Relaxed structures: Fm-3m KBr(110) on I-42d SiO2(110)

5 cells of KBr(110) on 6 of SiO2(110), with [1-1-1] along [1-1-3]; the film is strained by +1.8% and −1.8% in the plane and +0.5% along its normal. The learned potential PET-MAD placed the film on the substrate, for up to three pairs of terminations. DFT then relaxed up to 6 Å on each side of the interface, with the rest of the substrate held and the rest of the film rigid, and the same atoms of each slab alone.

The interface (40 Br, 40 K, 132 O and 66 Si atoms), relaxed in r2SCAN+rVV10:
278
Lattice="-5.5745 10.0349 0 -9.5004 -10.0349 0 0 0 50.4" pbc="T T F"
O -8.774 -7.956 7.012
O -9.049 -2.939 7.012
O -4.024 -2.938 7.012
O -9.324 2.079 7.012
O -4.299 2.079 7.012
O -4.573 7.096 7.012
Si -7.595 -7.558 7.868
Si -12.895 -2.54 7.868
Si -7.87 -2.54 7.868
Si -2.845 -2.54 7.868
Si -8.144 2.477 7.868
Si -3.119 2.477 7.868
O -7.005 -6.091 8.147
O -12.305 -1.074 8.147
O -7.28 -1.074 8.147
O -2.255 -1.074 8.147
O -7.555 3.944 8.147
O -2.53 3.944 8.147
O -12.066 -3.53 8.834
O -7.041 -3.53 8.834
O -12.341 1.488 8.834
O -7.316 1.488 8.834
O -2.291 1.488 8.834
O -7.591 6.505 8.834
Si -7.246 -5.047 9.357
Si -12.546 -0.03 9.357
Si -7.521 -0.03 9.357
Si -2.496 -0.03 9.357
Si -7.795 4.988 9.357
Si -2.771 4.988 9.357
O -8.75 -5.293 9.889
O -14.05 -0.275 9.889
O -9.025 -0.275 9.889
O -4 -0.275 9.889
O -9.3 4.742 9.889
O -4.275 4.742 9.889
O -11.261 -5.298 10.585
O -6.236 -5.298 10.585
O -11.535 -0.281 10.585
O -6.51 -0.281 10.585
O -1.485 -0.281 10.585
O -6.785 4.736 10.585
Si -9.764 -5.018 11.111
Si -15.063 0 11.111
Si -10.038 0 11.111
Si -5.013 0 11.111
Si -10.313 5.017 11.111
Si -5.288 5.017 11.111
O -9.312 -8.507 11.599
O -9.587 -3.489 11.599
O -4.562 -3.489 11.599
O -9.862 1.528 11.599
O -4.837 1.528 11.599
O -5.112 6.546 11.599
O -9.45 -6.001 12.35
O -9.725 -0.984 12.35
O -4.7 -0.984 12.35
O -10 4.034 12.35
O -4.975 4.034 12.35
O -5.25 9.051 12.35
Si -9.638 -7.526 12.841
Si -9.912 -2.509 12.841
Si -4.888 -2.509 12.841
Si -10.187 2.509 12.841
Si -5.162 2.509 12.841
Si -5.437 7.526 12.841
O -11.425 -2.779 13.332
O -6.4 -2.779 13.332
O -11.7 2.238 13.332
O -6.675 2.238 13.332
O -1.65 2.238 13.332
O -6.95 7.256 13.332
O -8.638 -7.797 14.077
O -8.913 -2.779 14.077
O -3.888 -2.779 14.077
O -9.187 2.238 14.077
O -4.162 2.238 14.077
O -4.437 7.255 14.077
Si -7.125 -7.526 14.568
Si -12.425 -2.509 14.568
Si -7.4 -2.509 14.568
Si -2.375 -2.509 14.568
Si -7.675 2.509 14.568
Si -2.65 2.509 14.568
O -6.938 -6.001 15.059
O -12.237 -0.984 15.059
O -7.213 -0.984 15.059
O -2.188 -0.984 15.059
O -7.487 4.034 15.059
O -2.462 4.034 15.059
O -12.1 -3.492 15.805
O -7.075 -3.492 15.805
O -12.375 1.525 15.805
O -7.35 1.525 15.805
O -2.325 1.525 15.805
O -7.625 6.543 15.805
Si -7.263 -5.017 16.295
Si -12.562 0 16.295
Si -7.537 0 16.295
Si -2.513 0 16.295
Si -7.812 5.017 16.295
Si -2.787 5.017 16.295
O -8.775 -5.288 16.786
O -14.075 -0.271 16.786
O -9.05 -0.271 16.786
O -4.025 -0.271 16.786
O -9.325 4.747 16.786
O -4.3 4.747 16.786
O -11.288 -5.288 17.532
O -6.263 -5.288 17.532
O -11.562 -0.271 17.532
O -6.538 -0.271 17.532
O -1.512 -0.271 17.532
O -6.812 4.747 17.532
Si -9.775 -5.017 18.023
Si -4.75 -5.017 18.023
Si -10.05 0 18.023
Si -5.025 0 18.023
Si 0 0 18.023
Si -5.3 5.017 18.023
O -9.313 -8.51 18.514
O -9.588 -3.492 18.514
O -4.563 -3.492 18.514
O -9.862 1.525 18.514
O -4.837 1.525 18.514
O -5.112 6.543 18.514
O -9.45 -6.001 19.259
O -9.725 -0.984 19.259
O -4.7 -0.984 19.259
O -10 4.034 19.259
O -4.975 4.034 19.259
O -5.25 9.051 19.259
Si -9.638 -7.526 19.75
Si -9.912 -2.509 19.75
Si -4.888 -2.509 19.75
Si -10.187 2.509 19.75
Si -5.162 2.509 19.75
Si -5.437 7.526 19.75
O -11.716 2.189 20.124
O -6.418 -2.773 20.168
O -6.972 7.382 20.238
O -11.412 -2.814 20.283
O -6.678 2.259 20.265
O -1.609 2.194 20.351
O -8.588 -7.73 20.977
O -8.923 -2.799 20.975
O -3.9 -2.773 21.004
O -9.213 2.178 20.992
O -4.162 2.247 20.97
O -4.432 7.221 20.988
Si -7.41 -2.495 21.401
Si -12.624 2.523 21.405
Si -12.418 -2.604 21.535
Si -2.386 -2.471 21.5
Si -7.706 2.478 21.491
Si -2.675 2.468 21.543
O -6.632 -6.011 21.864
O -7.253 -0.962 21.865
O -12.216 -1.078 22.043
O -7.651 4.009 21.982
O -2.466 3.963 22.093
O -2.312 -1.006 22.169
O -7.056 -3.489 22.607
O -12.236 1.526 22.618
O -7.506 6.537 22.643
O -7.341 1.502 22.73
O -12.097 -3.596 22.774
O -2.567 1.464 22.793
Si -7.163 -5.032 23.04
Si -12.487 0.029 23.169
Si -7.54 -0.045 23.161
Si -7.747 5.055 23.195
O -8.662 -5.479 23.317
Si -12.119 -5.104 23.384
Si -2.599 -0.014 23.41
O -14.043 -0.058 23.611
O -9.056 -0.271 23.685
O -9.224 5.036 23.86
O -9.659 -7.744 24.13
O -4.03 4.646 24.133
O -3.931 -0.339 24.234
O -4.98 -2.683 24.337
O -6.525 -0.438 24.341
O -6.632 4.689 24.287
O -6.173 -5.102 24.351
Si -9.502 -9.274 24.518
O -10.938 -5.395 24.455
O -11.538 -0.179 24.463
O -1.401 -0.039 24.535
Si -9.472 -6.154 24.574
Si -4.829 -4.241 24.628
Si -5.177 -1.15 24.946
Si -10.015 0.17 24.925
Si -5.279 5.387 24.864
O -5.204 6.909 25.084
O -9.744 1.498 25.675
O -8.684 -6.012 25.907
Br -9.587 -1.506 26.527
O -5.204 -1.088 26.506
K -11.891 3.035 26.451
Br -14.173 0.593 26.591
K -7.2 1.401 26.746
Br -4.358 -4.484 26.821
Br -5.472 4.411 27.031
K -2.853 -0.241 27.123
K -4.311 7.579 27.256
K -10.057 -4.603 27.376
Br -1.999 2.673 27.424
K -6.161 -2.217 28.755
Br -9.184 2.643 29.394
K -9.224 -8.158 29.502
Br -7.66 -5.243 29.456
Br -5.135 0.74 29.524
K -7.835 5.583 29.488
Br -6.518 8.602 29.467
Br -11.884 -3.244 29.609
K -10.466 -0.27 29.556
K -3.783 3.661 29.649
K -9.82 -4.29 31.79
Br -4.348 -3.286 31.79
Br -8.477 -1.279 31.79
K -3.005 -0.275 31.79
Br -12.607 0.728 31.79
K -7.135 1.731 31.79
Br -1.662 2.735 31.79
K -11.265 3.738 31.79
Br -5.792 4.742 31.79
K -4.45 7.752 31.79
K -9.098 -8.303 34.115
Br -7.755 -5.293 34.115
Br -11.885 -3.286 34.115
K -6.412 -2.283 34.115
K -10.542 -0.275 34.115
Br -5.07 0.728 34.115
Br -9.2 2.735 34.115
K -3.727 3.738 34.115
K -7.857 5.745 34.115
Br -6.514 8.756 34.115
K -9.82 -4.29 36.44
Br -4.348 -3.286 36.44
Br -8.477 -1.279 36.44
K -3.005 -0.275 36.44
Br -12.607 0.728 36.44
K -7.135 1.731 36.44
Br -1.662 2.735 36.44
K -11.265 3.738 36.44
Br -5.792 4.742 36.44
K -4.45 7.752 36.44
K -9.098 -8.303 38.765
Br -7.755 -5.293 38.765
Br -11.885 -3.286 38.765
K -6.412 -2.283 38.765
K -10.542 -0.275 38.765
Br -5.07 0.728 38.765
Br -9.2 2.735 38.765
K -3.727 3.738 38.765
K -7.857 5.745 38.765
Br -6.514 8.756 38.765
K -9.816 -4.286 41.134
Br -4.349 -3.282 41.1
Br -8.479 -1.275 41.1
K -3.001 -0.272 41.134
Br -12.609 0.732 41.1
K -7.131 1.734 41.134
Br -1.664 2.739 41.1
K -11.261 3.741 41.134
Br -5.794 4.746 41.1
K -4.446 7.755 41.134
K -9.107 -8.304 43.321
K -6.422 -2.283 43.321
K -10.552 -0.276 43.321
K -3.736 3.738 43.321
K -7.866 5.745 43.321
Br -7.752 -5.298 43.38
Br -11.882 -3.291 43.38
Br -5.067 0.723 43.38
Br -9.197 2.73 43.38
Br -6.512 8.751 43.38

The strained slab of Fm-3m KBr(110) alone (40 Br and 40 K atoms), relaxed in r2SCAN+rVV10:
80
Lattice="-5.5745 10.0349 0 -9.5004 -10.0349 0 0 0 30.24" pbc="T T F"
Br -4.333 -3.296 7.018
Br -8.463 -1.289 7.018
Br -12.593 0.718 7.018
Br -1.648 2.725 7.018
Br -5.778 4.732 7.018
K -9.816 -4.296 7.076
K -3.001 -0.282 7.076
K -7.131 1.725 7.076
K -11.261 3.732 7.076
K -4.446 7.746 7.076
K -9.084 -8.309 9.263
Br -7.746 -5.297 9.297
Br -11.876 -3.289 9.297
K -6.399 -2.288 9.263
K -10.528 -0.281 9.263
Br -5.061 0.724 9.297
Br -9.191 2.731 9.297
K -3.713 3.733 9.263
K -7.843 5.74 9.263
Br -6.506 8.752 9.297
K -9.807 -4.294 11.632
Br -4.334 -3.29 11.632
Br -8.464 -1.283 11.632
K -2.992 -0.28 11.632
Br -12.594 0.724 11.632
K -7.122 1.727 11.632
Br -1.649 2.731 11.632
K -11.252 3.734 11.632
Br -5.779 4.738 11.632
K -4.436 7.748 11.632
K -9.085 -8.308 13.956
Br -7.742 -5.297 13.956
Br -11.872 -3.29 13.956
K -6.399 -2.287 13.956
K -10.529 -0.28 13.956
Br -5.057 0.724 13.956
Br -9.187 2.731 13.956
K -3.714 3.734 13.956
K -7.844 5.741 13.956
Br -6.501 8.752 13.956
K -9.807 -4.294 16.281
Br -4.334 -3.29 16.281
Br -8.464 -1.283 16.281
K -2.992 -0.28 16.281
Br -12.594 0.724 16.281
K -7.122 1.727 16.281
Br -1.649 2.731 16.281
K -11.252 3.734 16.281
Br -5.779 4.738 16.281
K -4.436 7.748 16.281
K -9.085 -8.308 18.606
Br -7.742 -5.297 18.606
Br -11.872 -3.29 18.606
K -6.399 -2.287 18.606
K -10.529 -0.28 18.606
Br -5.057 0.724 18.606
Br -9.187 2.731 18.606
K -3.714 3.734 18.606
K -7.844 5.741 18.606
Br -6.501 8.752 18.606
Br -4.336 -3.286 20.941
Br -8.466 -1.279 20.941
Br -12.596 0.728 20.941
Br -1.651 2.735 20.941
Br -5.781 4.742 20.941
K -9.803 -4.291 20.976
K -2.988 -0.277 20.976
K -7.118 1.73 20.976
K -11.247 3.737 20.976
K -4.432 7.751 20.976
K -9.094 -8.308 23.163
Br -7.739 -5.302 23.222
Br -11.869 -3.295 23.222
K -6.409 -2.287 23.163
K -10.538 -0.28 23.163
Br -5.054 0.719 23.222
Br -9.184 2.726 23.222
K -3.723 3.734 23.163
K -7.853 5.741 23.163
Br -6.499 8.747 23.222
